Relaxed structures from a DFT study of the reaction N2H4* → 2 NH2* on Mo(110) precovered with 10.7 F per nm²

They can include metastable forms and reference structures, such as a clean host or a free molecule. Learned potentials proposed many of the starting structures, and made any amorphous part.

A slab (F12Mo64), relaxed in rev-vdW-DF2 with the first 32 atoms held:
76
Lattice="10.9074 0 0 -3.6358 10.2836 0 0 0 22.5" pbc="T T F"
Mo 0 0 6
Mo 2.727 0 6
Mo 5.454 0 6
Mo 8.181 0 6
Mo -0.909 2.571 6
Mo 1.818 2.571 6
Mo 4.545 2.571 6
Mo 7.272 2.571 6
Mo -1.818 5.142 6
Mo 0.909 5.142 6
Mo 3.636 5.142 6
Mo 6.363 5.142 6
Mo -2.727 7.713 6
Mo 0 7.713 6
Mo 2.727 7.713 6
Mo 5.454 7.713 6
Mo 0.909 1.285 8.226
Mo 3.636 1.285 8.226
Mo 6.363 1.285 8.226
Mo 9.089 1.285 8.226
Mo 0 3.856 8.226
Mo 2.727 3.856 8.226
Mo 5.454 3.856 8.226
Mo 8.181 3.856 8.226
Mo -0.909 6.427 8.226
Mo 1.818 6.427 8.226
Mo 4.545 6.427 8.226
Mo 7.272 6.427 8.226
Mo -1.818 8.998 8.226
Mo 0.909 8.998 8.226
Mo 3.636 8.998 8.226
Mo 6.363 8.998 8.226
Mo 5.475 0.002 10.438
Mo 3.659 5.127 10.421
Mo 5.445 7.733 10.437
Mo -0.896 10.282 10.41
Mo -0.9 2.581 10.482
Mo 1.819 2.57 10.498
Mo 4.542 2.584 10.518
Mo 7.237 2.596 10.471
Mo -1.792 5.127 10.499
Mo 0.934 5.137 10.462
Mo 6.402 5.13 10.455
Mo -2.713 7.727 10.465
Mo 0.004 7.718 10.502
Mo 2.721 7.721 10.469
Mo -3.615 10.272 10.477
Mo 4.585 10.27 10.451
Mo 9.01 1.343 12.537
Mo 4.596 6.345 12.502
Mo 7.267 6.486 12.515
Mo 6.433 1.103 12.613
Mo 1.091 1.187 12.637
Mo 3.659 1.175 12.592
Mo 1.964 6.256 12.629
Mo -0.896 6.363 12.637
Mo 0.874 8.946 12.606
Mo -0.056 3.85 12.721
Mo 2.759 3.912 12.722
Mo -1.863 9.05 12.686
Mo 3.588 9.066 12.713
Mo 8.178 3.71 12.764
Mo 5.435 3.973 12.781
Mo 6.326 8.818 12.761
F 10.332 0.663 14.004
F 1.298 2.956 14.1
F 0.448 5.662 14.141
F 8.492 5.855 14.099
F 2.155 8.047 14.061
F -0.525 8.277 14.115
F 5.07 1.363 14.185
F 9.582 3.433 14.327
F 4.022 3.739 14.348
F 6.784 3.737 14.323
F 7.769 8.629 14.297
F 4.891 8.771 14.311
